Relaxed surfaces of B5F6 (I41/a)

Miller indices refer to the conventional cell with roughly a = 6.4 Å, c = 27.6 Å. A slab's termination, or an adsorbate's site, needn't be the most stable one. Unless it was free, the lattice is the bulk crystal's, which may come from another functional.

A (110) slab (60 B and 72 F atoms), relaxed in r2SCAN+rVV10:
132
Lattice="8.8086 0 0 -4.4043 13.3583 0 0 0 30.5276" pbc="T T F"
F 2.37 4.697 6.735
F 4.623 4.675 6.902
B 3.446 4.496 7.458
F 0.24 2.137 8.697
F 3.414 0.288 8.849
F 6.185 1.609 8.75
F 0.35 8.528 8.852
F 2.583 8.884 8.987
B 3.343 3.939 9.051
F 1.945 6.137 9.557
B 1.404 8.839 9.568
B 0.93 1.982 9.806
B 3.137 5.562 9.764
B 3.296 1.033 9.938
B 5.682 2.109 9.852
B 2.498 2.609 9.863
B 4.087 2.658 9.915
F 4.182 6.365 9.881
B 3.171 3.993 10.631
F 0.363 1.373 10.821
F 1.339 12.931 10.8
F 6.5 2.293 10.88
F -2.002 10.989 10.904
F 4.033 11.793 10.895
F -0.08 4.274 11
F 3.198 0.39 11.105
F 6.635 5.084 11.239
B 1.255 9.348 11.176
F -0.076 7.104 11.688
B -1.122 4.516 11.781
B 1.067 7.751 11.915
B 0.354 10.69 11.949
B 1.133 12.271 11.943
B 1.944 10.665 12.027
B -1.25 11.233 11.956
B 3.534 11.236 11.97
F 2.149 7.002 12.133
B 3.119 4.595 12.211
F 4.148 5.2 12.752
B 1.023 9.338 12.751
F 4.541 2.384 13.02
F 2.068 4.347 12.982
F 4.346 11.013 12.993
F -1.786 11.79 13.016
F 0.965 13.006 13.042
F 7.939 0.364 13.086
F -2.212 8.969 13.157
F 1.844 1.561 13.29
B -1.095 3.983 13.391
F 4.48 8.235 13.43
F 6.516 6.268 13.982
B 5.553 8.781 13.951
B 5.293 2.089 14.071
B 6.893 2.646 14.113
B 7.709 1.059 14.199
B -1.16 5.588 14.159
B 1.274 2.135 14.32
B -0.333 2.668 14.289
F -0.047 6.306 14.312
B 0.966 8.756 14.342
F 1.979 8.13 14.889
B -1.183 4.001 14.981
F 4.724 1.475 15.079
F -0.076 9.044 15.11
F 2.378 10.957 15.148
F -3.099 13.003 15.216
F 7.503 0.355 15.312
F 2.027 2.402 15.38
F 4.48 4.315 15.418
F -0.32 11.883 15.449
B 5.587 9.357 15.547
F 2.425 5.229 15.639
B 3.438 4.602 16.186
F 4.451 7.053 16.215
B 4.737 10.691 16.239
B 3.13 11.223 16.208
B -3.304 12.299 16.329
B 5.565 7.77 16.368
B -2.489 10.712 16.414
F -2.111 7.09 16.545
B -0.889 11.269 16.456
B -1.149 4.577 16.576
F -0.075 5.123 17.098
B 5.499 9.375 17.137
F 2.56 11.797 17.238
F 6.616 4.389 17.37
F -3.535 12.994 17.441
F 3.44 0.352 17.486
F 6.19 1.569 17.512
F 0.058 2.346 17.535
F 2.336 9.012 17.546
F -0.137 10.974 17.508
B 3.381 4.02 17.776
F 0.256 8.158 17.775
B 1.285 8.763 18.317
F 2.255 6.356 18.394
B 2.46 2.693 18.5
B 3.271 1.087 18.585
B 0.87 2.122 18.557
B 5.654 2.126 18.572
B 4.05 2.668 18.579
B 3.337 5.607 18.612
B 5.526 8.842 18.746
F 4.481 6.254 18.84
F -2.231 8.274 19.288
B 3.149 4.011 19.351
F 1.207 12.968 19.423
F 4.484 9.084 19.528
F 0.371 1.565 19.633
F 6.407 2.369 19.623
F -2.096 11.065 19.648
F 3.066 0.427 19.728
F 4.041 11.985 19.706
B 1.233 9.365 19.896
F 0.223 6.993 20.646
B 0.318 10.7 20.612
B 1.108 12.325 20.589
B 1.906 10.749 20.665
B -1.278 11.249 20.676
B 3.474 11.377 20.721
B 1.267 7.796 20.764
B 3 4.519 20.959
F 2.459 7.221 20.971
F 1.821 4.475 21.541
B 1.061 9.419 21.477
F 4.054 4.83 21.676
F 0.991 13.071 21.679
F 4.164 11.221 21.83
F -1.781 11.749 21.777
B 0.958 8.862 23.069
F -0.219 8.683 23.626
F 2.035 8.662 23.793

A (105) slab (60 B and 72 F atoms), relaxed in r2SCAN+rVV10:
132
Lattice="6.2286 0 0 -3.1143 20.5162 0 0 0 27.7218" pbc="T T F"
F 3.351 10.29 6.518
F -0.741 7.408 6.602
F 1.858 8.719 7.152
B 3.043 9.276 7.295
F 0.924 16.949 7.412
F 2.928 19.553 7.43
F 3.842 6.248 7.647
B 4.664 7.286 7.631
B 3.312 18.687 8.338
F -1.636 18.36 8.372
B 4.149 8.772 8.468
F 2.426 15.613 8.467
B 1.66 16.691 8.485
F -0.19 11.985 8.659
F 1.136 6.389 8.772
B 0.21 10.833 9.14
F 3.384 0.536 9.158
B -0.988 7.907 9.236
F 1.514 10.608 9.203
B 0.08 6.627 9.511
B -0.899 9.605 9.505
B 2.207 18.088 9.464
B 1.029 17.223 10.092
B -0.051 20.166 10.075
B 4.109 8.848 10.195
B -0.114 15.989 10.282
F 0.203 14.719 10.375
F -1.397 16.305 10.39
F -0.138 5.817 10.54
B 1.054 18.942 10.455
F -1.277 20.18 10.559
F 5.369 2.635 10.734
F 3.181 5.739 10.686
F 4.02 11.477 10.852
F 1.921 3.893 10.978
F 1.68 8.292 10.96
B -1.547 10.327 11.006
F 2.968 14.14 11.085
B 2.09 17.999 11.211
B 2.969 4.598 11.329
B 2.951 8.372 11.334
F 0.846 12.084 11.471
F 3.602 1.645 11.758
B 4.535 2.6 11.76
B 1.542 19.477 12.072
F -0.918 10.151 12.168
B 3.347 13.673 12.25
F 2.473 20.421 12.229
B 3.223 17.478 12.355
F 3.259 7.965 12.541
F -1.587 13.688 12.534
B 4.047 4.147 12.553
F 2.152 10.602 12.593
B 1.544 11.788 12.568
F -1.89 18.126 12.588
F -0.197 7.388 12.945
F 1.134 1.944 12.989
F 0.143 16.131 12.994
F 3.048 16.309 12.958
F 0.609 19.396 13.021
F 1.401 5.801 13.116
B 0.124 6.148 13.221
B 5.098 3.235 13.323
B 2.241 13.183 13.437
B 5.2 4.96 13.573
B 0.019 2.047 13.67
B 1.029 12.436 14.148
B -0.019 15.348 14.052
B 3.988 4.212 14.285
B 1.13 14.16 14.399
B -0.124 11.247 14.501
F -1.401 11.594 14.605
F -0.143 1.264 14.728
F -1.134 15.452 14.733
F 2.506 18.516 14.701
F 3.18 1.086 14.764
F 0.197 10.007 14.777
F 4.076 6.794 15.129
F -1.224 19.785 15.134
F 1.587 3.707 15.188
B 4.685 5.607 15.154
F 2.969 9.43 15.181
B 2.181 13.248 15.169
B -0.109 20.434 15.367
B 2.882 3.722 15.472
F 0.642 17.491 15.493
F 0.918 7.244 15.554
B 1.572 18.435 15.65
B 1.694 14.796 15.961
F 2.627 15.75 15.964
F 5.383 5.312 16.251
B 3.278 9.024 16.388
B 3.259 12.798 16.393
B 1.024 19.912 16.511
F 3.26 3.255 16.637
B 1.547 7.068 16.716
F -1.921 13.502 16.744
F 4.549 9.103 16.762
F 2.208 5.919 16.869
F 3.048 11.657 17.036
F 0.86 14.761 16.988
F 0.138 11.578 17.182
F -1.837 17.732 17.162
F 1.397 1.09 17.332
F -0.203 2.676 17.347
B 2.06 18.969 17.267
B 0.114 1.407 17.44
B 2.119 8.547 17.527
B 5.2 0.173 17.63
B 3.165 17.745 17.646
B 0.899 7.79 18.217
B -0.08 10.768 18.211
B 0.908 19.824 18.258
F 4.714 6.787 18.519
B 0.988 9.488 18.486
B -0.21 6.562 18.581
F 2.845 16.859 18.563
F -1.136 11.006 18.949
F 0.19 5.41 19.062
B 4.569 0.704 19.236
F 3.803 1.783 19.255
B 2.08 8.623 19.254
F -1.479 19.551 19.349
B -0.198 19.225 19.384
B 1.564 10.109 20.091
F 2.387 11.148 20.074
F 5.304 0.447 20.31
F 0.186 18.359 20.291
B 3.186 8.12 20.426
F 4.37 8.677 20.57
F 0.741 9.988 21.12
F 2.878 7.105 21.203

A (107) slab (80 B and 96 F atoms), relaxed in r2SCAN+rVV10:
176
Lattice="6.2286 0 0 -3.1143 25.5673 0 0 0 29.7816" pbc="T T F"
F 0.913 10.839 6.644
F 2.929 13.401 7.062
F 2.414 9.351 7.471
F 2.386 21.885 7.502
B 1.65 10.414 7.662
F 4.588 12.063 7.796
B 3.309 12.4 7.82
F 0.238 24.74 7.946
F 0.744 20.554 8.326
F -1.245 23.067 8.264
B 1.563 21.582 8.493
B -0.066 23.596 8.518
B 2.204 11.64 8.844
F 0.24 14.603 8.968
F 0.183 8.181 9.244
B -0.126 9.451 9.342
B 1.023 10.692 9.331
F 4.823 9.757 9.503
F -1.964 20.493 9.465
B 1.041 22.891 9.581
F 0.836 5.301 9.828
F 2.943 7.527 9.781
B -0.067 13.593 9.752
B 1.049 12.337 9.951
F -1.292 13.525 10.236
B 3.211 20.606 10.236
B 2.141 21.912 10.182
F 6.049 0.453 10.323
B 2.086 11.291 10.554
F -1.588 24.572 10.613
B -2.892 24.803 10.598
F 2.388 3.881 10.68
B 1.609 4.939 10.841
F 2.258 16.434 10.825
B 2.228 23.531 10.75
B 3.296 6.905 10.881
F 2.995 19.637 11.118
F 4.591 6.84 11.155
F -1.185 17.653 11.259
F 0.075 19.521 11.254
B 1.003 22.668 11.29
B 3.211 10.601 11.614
B 1.53 12.616 11.631
F 0.485 15.313 11.691
B -0.137 18.295 11.714
B 1.424 16.251 11.836
F 2.461 13.525 11.932
F -1.427 21.99 11.948
B 2.177 6.231 11.954
F 0.116 9.163 12.049
F 3.035 9.349 12.016
F 4.318 11.208 11.964
B -0.157 22.005 12.331
B 1.57 23.982 12.349
F 0.904 25.139 12.39
F 0.195 2.769 12.484
B -0.121 4.041 12.539
B 1.018 5.291 12.504
F 4.821 4.344 12.647
F 0.597 12.388 12.555
F 4.255 15.411 12.947
B 0.942 17.661 12.853
F 2.97 2.127 13.031
B -0.064 8.208 12.952
F 0.844 0.048 13.094
B 1.073 6.96 13.068
B 1.993 16.641 13.474
F 0.151 21.402 13.453
F 2.19 23.611 13.47
F 5.05 8.218 13.642
B 3.141 15.413 13.637
B 2.105 5.921 13.691
F -1.705 19.204 13.668
B 3.247 19.533 13.829
F 2.929 20.802 13.755
B 2.093 18.306 13.989
F -0.963 23.977 13.967
B 3.344 1.49 14.113
F 2.468 11.235 14.099
B -1.572 25.152 14.131
F 4.637 1.463 14.404
F 0.07 14.292 14.604
F 2.98 14.482 14.568
B 0.879 17.458 14.573
B 3.235 5.23 14.745
F -1.241 12.456 14.71
B 1.579 7.257 14.752
F 0.615 10.101 14.751
F 2.5 8.181 15.03
B 1.535 11.025 15.029
B -0.121 13.052 15.037
F 4.355 5.827 15.071
B 2.235 0.825 15.208
F 0.135 3.801 15.214
F 3.045 3.991 15.178
F -1.523 16.82 15.378
F 0.647 7.048 15.682
B -0.229 16.793 15.668
B 1.572 18.698 15.651
F 0.963 19.873 15.814
B -2.093 25.544 15.793
F 3.3 23.048 16.026
B 2.981 24.317 15.952
B -0.027 2.87 16.144
F 4.293 10.064 16.14
B 1.009 12.361 16.091
F 1.705 24.646 16.113
B 1.122 1.641 16.307
F -2.19 20.239 16.312
F -0.151 22.448 16.328
B 2.041 11.323 16.714
F 2.27 18.234 16.688
F 5.087 2.872 16.834
B 3.179 10.075 16.83
F 0.145 16.155 16.75
B 2.172 0.622 16.929
F 4.522 13.938 17.134
F 2.517 5.895 17.227
B 3.236 14.242 17.243
B 2.096 12.992 17.277
F 2.919 15.513 17.298
F -0.904 18.711 17.391
B -1.57 19.868 17.432
B 0.157 21.845 17.451
F 2.998 9.119 17.733
F 0.653 4.758 17.85
F 5.025 7.075 17.818
F 0.079 8.934 17.765
B 0.937 12.051 17.827
F 1.427 21.86 17.833
B 1.69 2.032 17.946
F 2.629 2.97 18.09
B 0.137 25.555 18.068
B 1.584 5.666 18.151
B -0.097 7.682 18.167
F 4.3 0.63 18.523
B -1.003 21.182 18.492
F -0.075 24.329 18.528
F 4.752 11.442 18.626
F 3.233 24.213 18.664
B -0.181 11.377 18.9
B 1.505 13.344 18.94
F 0.856 1.849 18.956
B -2.228 20.319 19.031
F 0.726 14.402 19.102
B 1.029 6.992 19.227
B 2.892 19.047 19.183
F 1.588 19.278 19.169
F 4.406 4.758 19.546
F 3.294 17.829 19.458
B 3.018 23.244 19.546
B -2.141 21.938 19.599
B 2.066 5.946 19.831
B 3.182 4.69 20.029
F 0.171 10.756 20
F 2.278 12.982 19.954
B -1.041 20.959 20.201
F 4.52 8.526 20.279
F 1.964 23.357 20.317
B 3.24 8.831 20.439
B 2.091 7.591 20.45
F 2.931 10.102 20.537
F 2.874 3.68 20.813
B 0.911 6.643 20.937
B 0.066 20.254 21.264
B -1.563 22.268 21.288
F 1.245 20.783 21.517
F -0.744 23.296 21.456
F -0.238 19.11 21.836
B -0.195 5.883 21.962
F 4.755 6.22 21.985
B 1.465 7.869 22.119
F 0.7 8.932 22.311
F -2.386 21.965 22.28
F 0.186 4.882 22.72
F 2.201 7.444 23.138

A (114) slab (60 B and 72 F atoms), relaxed in r2SCAN+rVV10:
132
Lattice="8.8086 0 0 4.4043 16.0011 0 0 0 27.5014" pbc="T T F"
F 8.356 15.13 6.649
F 0.88 0.327 6.875
F 4.376 3.599 7.165
F 2.161 3.842 7.572
F 4.242 8.149 7.659
F 6.493 8.349 7.71
B 3.3 3.246 7.834
B 8.133 15.052 7.956
B 5.687 15.852 8.032
F 6.739 0.699 8.095
B 5.368 8.055 8.325
F 8.087 13.847 8.503
B 2.753 0.364 8.694
F 4.899 15.019 8.675
B 5.953 0.001 8.886
B 3.389 1.926 8.891
B 4.317 0.393 8.993
F 6.241 5.158 9.341
F 4.002 5.524 9.264
F 10.917 15.048 9.61
B 5.207 5.897 9.707
B 5.399 7.654 9.966
B 3.359 1.056 10.226
B 3.223 2.834 10.4
F 11.308 9.563 10.418
F 3.481 12.554 10.393
F 2.044 3.422 10.609
F 9.074 1.069 10.775
F 6.254 13.608 10.924
F 4.288 3.417 10.957
F 6.879 1.462 11.104
F 8.472 9.517 11.129
F 8.896 5.457 11.166
B 5.339 6.756 11.279
B 4.654 8.42 11.298
F 2.208 6.172 11.45
B 6.224 8.201 11.442
B 7.973 0.811 11.455
B 3.078 9.015 11.464
F 9.019 14.251 11.53
F 5.801 10.821 11.698
B 12.201 12.612 11.71
B 7.836 8.578 11.785
B 3.377 0.686 11.876
B 9.942 5.584 11.95
B 5.791 13.535 12.149
B 5.501 9.643 12.25
B 9.83 13.485 12.244
B 5.36 5.406 12.292
F 2.375 -0.001 12.405
F 6.398 4.609 12.361
F 3.267 11.454 12.365
B 4.202 13.977 12.533
B 11.417 14.002 12.522
F 4.401 0.973 12.643
F 8.533 7.829 12.626
F 11.185 8.819 12.556
B 12.321 15.54 12.565
F 9.349 12.361 12.719
F 8.674 2.937 12.857
F 4.353 5.192 13.13
F 6.626 13.18 13.114
F 2.094 2.695 13.221
B 0.985 3.407 13.412
B 9.898 5.175 13.595
F 5.311 9.624 13.568
F 7.902 10.255 13.933
B 12.124 14.704 13.906
B 7.824 0.471 14.09
F 6.714 1.183 14.281
F 6.587 6.699 14.388
F 8.859 14.688 14.372
F 8.943 0.941 14.645
F 3.864 7.518 14.783
F 4.408 2.905 14.859
B 9.701 4.34 14.936
F 10.837 11.06 14.945
F 4.68 12.051 14.876
B 1.796 5.877 14.98
B 9.011 5.903 14.969
F 6.433 3.879 15.097
F 9.946 8.426 15.136
F 6.815 15.271 15.141
B 7.853 14.473 15.21
B 3.383 6.394 15.258
B 7.712 10.237 15.252
B 7.422 6.344 15.352
B 5.431 3.192 15.626
B 12.079 14.295 15.551
B 5.377 11.301 15.716
B 9.821 7.268 15.791
F 7.412 9.058 15.803
B 9.644 3.068 16.047
F 4.194 5.628 15.971
B 10.135 10.864 16.038
B 6.988 11.678 16.059
F 11.005 13.708 16.052
B 8.559 11.46 16.203
B 7.874 13.123 16.222
F 4.317 14.422 16.335
F 1.93 2.417 16.397
F 4.74 10.362 16.373
F 4.52 0.461 16.545
F 6.959 6.271 16.577
F 8.543 2.809 16.727
F 6.765 0.456 16.892
B 5.585 1.044 17.101
F 9.732 7.325 17.109
F 10.714 10.316 17.084
B 5.449 2.822 17.275
B 7.814 12.225 17.535
B 8.006 13.982 17.795
F 2.296 4.832 17.892
F 9.211 14.356 18.237
F 6.971 14.722 18.16
B 4.491 3.485 18.508
B 5.419 1.953 18.611
B 2.855 3.877 18.615
B 6.055 3.515 18.807
F 8.314 4.861 18.827
F 5.126 6.033 18.998
B 7.844 11.824 19.177
F 2.07 3.18 19.406
B 7.525 4.027 19.47
B 5.08 4.828 19.546
B 5.509 0.632 19.668
F 6.72 11.531 19.791
F 8.971 11.731 19.843
F 6.648 0.036 19.929
F 4.433 0.279 20.336
F 7.929 3.551 20.626
F 4.857 4.75 20.852

A (116) slab (80 B and 96 F atoms), relaxed in r2SCAN+rVV10:
176
Lattice="8.8086 0 0 0 18.7889 0 0 0 29.322" pbc="T T F"
F 0.407 17.072 6.758
F 2.643 16.792 6.933
F 3.967 5.175 7.153
B 1.44 16.621 7.434
F 0.887 6.326 7.647
F 8.656 13.936 7.812
F 2.092 13.611 7.893
B 1.024 14.251 8.339
B 3.745 4.837 8.418
F 4.425 9.414 8.515
F 3.686 3.546 8.709
B 1.306 5.61 8.666
F 6.762 6.408 8.87
F 2.23 9.634 9.032
B 1.245 15.91 8.953
F 0.532 4.646 9.114
B 3.357 8.969 9.139
B 2.779 5.98 9.412
B 5.976 5.567 9.507
B 4.343 5.936 9.701
F 4.307 13.598 9.785
B 3.433 7.466 9.918
F 6.807 17.298 9.943
F 6.534 4.481 10.014
F 6.45 14.25 10.026
B 1.005 14.798 10.067
F 7.861 1.867 10.298
F 4.011 17.867 10.428
B 5.4 13.61 10.516
B 0.343 16.318 10.459
B 1.933 16.253 10.473
F 1.77 12.331 10.63
B 0.842 13.251 10.732
B 3.517 16.722 10.83
F 4.163 10.86 10.945
B 7.554 16.712 10.853
B 3.387 6.341 11.048
F 6.415 10.576 10.979
F 1.85 2.77 11.064
F 1.33 18.727 11.203
F 8.569 12.942 11.435
F 4.336 15.866 11.426
B 5.349 11.189 11.464
B 7.765 1.655 11.599
F 0.273 6.229 11.582
B 3.284 8.05 11.581
B 1.13 17.453 11.551
F 4.607 3.377 11.745
F 2.114 8.601 11.909
F 7.619 0.391 12.004
F 6.883 6.54 11.965
B 5.475 12.889 12.043
F 7.013 16.358 11.995
B 1.363 2.445 12.238
B 7.976 5.831 12.182
F 4.358 8.489 12.243
B 5.402 2.454 12.267
F 4.898 1.259 12.461
B 3.384 5.637 12.586
B 8.583 2.82 12.686
B 6.991 2.873 12.668
F 0.137 10.394 12.788
F 2.372 4.862 12.948
F 2.312 14.229 12.862
F 0.981 17.203 12.853
B 7.909 4.362 13.014
F 2.178 1.885 13.121
B 5.416 11.755 13.156
F 2.215 11.141 13.26
F 3.555 17.772 13.338
F 4.397 5.751 13.41
B 4.672 13.337 13.496
B 1.156 10.426 13.612
B 6.253 13.188 13.6
F 8.45 14.661 13.741
F 6.463 9.437 13.848
B 3.062 13.723 13.833
B 5.431 10.242 13.911
F 8.679 7.671 13.997
B 7.857 13.529 14.029
B 7.702 3.284 14.167
F 2.096 7.351 14.312
F 6.329 18.367 14.353
F 5.712 15.645 14.466
F 4.398 3.115 14.64
B 0.99 8.019 14.634
F 8.591 12.569 14.578
B 3.339 17.438 14.609
F 0.218 0.437 14.744
B 7.818 4.987 14.688
F 4.411 9.89 14.682
B 5.47 14.357 14.713
F 3.097 16.15 14.856
F 6.713 5.655 15.01
F 2.48 13.427 14.969
B 1.106 9.722 15.155
F 0.129 5.335 15.325
B 0.952 18.266 15.293
B 3.377 2.764 15.411
F 2.345 3.569 15.474
B 5.747 18.072 15.489
F 0.359 17.134 15.581
B 7.653 2.58 15.71
B 2.555 18.607 15.722
B 4.137 18.458 15.826
F 4.411 7.255 15.912
F 5.254 14.023 15.984
F 6.594 1.864 16.062
B 3.392 1.251 16.166
F 6.63 11.12 16.201
B 0.899 8.644 16.308
F 6.436 8.144 16.374
F 8.671 2.612 16.534
F 7.827 14.592 16.469
F 6.497 17.565 16.46
B 0.225 10.186 16.636
B 5.424 7.369 16.736
B 1.817 10.133 16.654
F 3.91 11.747 16.861
F 4.451 4.517 17.079
B 0.833 7.175 17.14
B 3.407 10.552 17.055
B 7.446 10.561 17.084
B 3.333 0.117 17.279
F 1.189 12.615 17.318
F 1.796 15.437 17.327
F 6.695 4.405 17.413
F 1.926 6.466 17.357
F 4.201 9.629 17.577
B 5.524 4.956 17.741
F 8.535 6.777 17.74
B 1.043 11.351 17.723
B 7.678 14.342 17.771
F 0.239 0.064 17.887
B 3.46 1.817 17.858
F 4.473 15.929 17.896
F 7.479 13.068 18.119
F 2.393 2.43 18.343
B 5.422 6.664 18.274
F 6.959 10.236 18.258
F 4.645 2.146 18.377
B 1.254 15.083 18.469
B 5.291 15.072 18.492
B 7.967 18.544 18.59
F 7.038 0.675 18.692
B 6.875 15.542 18.849
B 3.408 18.185 18.806
F 4.798 13.928 18.894
B 8.466 15.476 18.863
F 0.948 11.139 19.024
F 2.275 8.524 19.308
B 7.803 16.997 19.255
F 2.359 17.545 19.296
B 5.376 5.54 19.404
F 2.002 14.496 19.379
F 4.502 18.197 19.536
B 4.465 7.069 19.621
B 2.832 7.438 19.815
B 6.029 7.026 19.91
B 5.452 4.036 20.183
F 8.277 8.36 20.208
F 6.578 3.372 20.29
B 7.564 15.885 20.369
F 2.047 6.598 20.452
F 5.123 9.459 20.613
B 7.502 7.396 20.656
F 4.384 3.592 20.807
B 5.064 8.169 20.904
B 7.785 17.543 20.983
F 6.717 18.183 21.429
F 0.153 17.859 21.51
F 7.922 6.68 21.675
B 7.369 15.174 21.888
F 4.842 7.83 22.169
F 6.165 15.003 22.389
F 8.401 14.723 22.564
